Relaxed surfaces of KScSe2 (R-3m)

Miller indices refer to the conventional cell with roughly a = 4.0 Å, c = 22.6 Å. A slab's termination, or an adsorbate's site, needn't be the most stable one. Unless it was free, the lattice is the bulk crystal's, which may come from another functional.

A (10-14) slab (5 K, 5 Sc and 10 Se atoms), relaxed in r2SCAN:
20
Lattice="3.9949 0 0 0 8.8502 0 0 0 27.7942" pbc="T T F"
K 1.997 3.382 7.721
Se 0 6.045 7.74
Se 0 0.794 8.193
Sc 1.997 7.747 8.271
Sc 0 0.859 10.936
K 0 5.204 10.898
Se 1.997 7.798 10.86
Se 1.997 2.686 11.122
Se 0 0.767 13.686
Sc 1.997 2.622 13.897
K 1.997 7.047 13.897
Se 0 4.476 14.108
Se 1.997 2.558 16.672
K 0 0.04 16.896
Sc 0 4.384 16.859
Se 1.997 6.296 16.935
Sc 1.997 6.347 19.523
Se 0 4.449 19.601
K 1.997 1.862 20.073
Se 0 8.049 20.054

A (10-17) slab (14 K, 14 Sc and 28 Se atoms), relaxed in r2SCAN:
56
Lattice="7.9899 0 0 -1.9975 11.0551 0 0 0 32.1059" pbc="T T F"
K 5.993 10.573 7.697
Se 0.018 8.487 8.706
Se 3.977 8.49 8.707
Se 0 4.925 9.227
Se 3.995 4.947 9.235
Sc 1.996 6.728 9.298
Sc 5.994 6.732 9.316
K 2.034 2.533 10.064
K 5.955 2.532 10.062
Se 0 0.132 10.93
Se 3.995 0.118 10.983
Sc 0.014 9.357 11.287
Sc 3.981 9.357 11.286
Se 1.996 7.496 11.773
Se 5.994 7.507 11.783
K -0.001 5.031 12.524
K 3.997 5.039 12.53
Se 1.998 2.649 13.373
Se 5.992 2.649 13.373
Sc 3.995 0.793 13.643
Sc 0 0.81 13.653
Se -0.009 10.01 13.946
Se 4.004 10.009 13.947
K 1.996 7.595 14.939
K 5.994 7.591 14.943
Se 0.001 5.169 15.789
Se 3.994 5.171 15.783
Sc 2.002 3.315 16.053
Sc 5.988 3.315 16.053
Se -0.001 1.461 16.317
Se 3.996 1.459 16.323
K -0.001 10.093 17.163
K 3.996 10.09 17.167
Se 1.989 7.676 18.159
Se 6.001 7.675 18.16
Sc 0 5.82 18.453
Sc 3.995 5.836 18.463
Se 1.997 3.981 18.733
Se 5.992 3.981 18.733
K 0.001 1.599 19.582
K 3.993 1.591 19.576
Se -0.001 10.178 20.322
Se 3.996 10.189 20.333
Sc 2.011 8.328 20.82
Sc 5.978 8.328 20.819
Se 3.995 6.512 21.123
Se 0 6.498 21.176
K 2.034 4.098 22.044
K 5.955 4.097 22.042
Sc -0.002 10.953 22.79
Sc 3.997 10.957 22.808
Se 0 1.705 22.879
Se 3.995 1.683 22.871
Se 2.016 9.195 23.399
Se 5.975 9.197 23.4
K 0 7.112 24.409

A (10-11) slab (10 K, 10 Sc and 20 Se atoms), relaxed in r2SCAN:
40
Lattice="7.8972 0 0 2.0209 7.7301 0 0 0 32.6604" pbc="T T F"
K 2.308 7.67 7.562
Se 3.025 1.261 8.505
Se 4.004 5.159 8.522
Sc 4.738 2.904 9.685
Sc 5.766 6.738 9.702
Se 6.016 0.5 10.318
Se 6.959 4.366 10.385
K 0.974 1.863 11.016
K 1.948 5.632 11.031
Se 3.811 3.12 12.102
Se 4.821 7.012 12.104
Sc 4.991 0.759 12.911
Sc 5.981 4.631 12.91
Se 7.052 2.287 13.806
Se 8.063 6.149 13.807
K 1.993 3.607 14.648
K 3.002 7.474 14.636
Se 3.892 1.047 15.405
Se 4.894 4.915 15.416
Sc 5.97 2.569 16.33
Sc 6.98 6.434 16.33
Se 7.045 0.223 17.244
Se 8.047 4.09 17.256
K 2.049 1.53 18.013
K 3.06 5.393 18.024
Se 4.887 2.85 18.854
Se 5.897 6.718 18.854
Sc 6.948 4.378 19.75
Sc 5.958 0.506 19.75
Se 8.128 2.017 20.558
Se 9.139 5.856 20.556
K 3.068 3.274 21.645
K 4.115 7.235 21.629
Se 4.98 0.772 22.275
Se 5.923 4.637 22.343
Sc 7.201 2.233 22.976
Sc 8.194 6.129 22.958
Se 2.059 7.708 24.138
Se 1.017 3.876 24.156
K 3.755 5.198 25.098
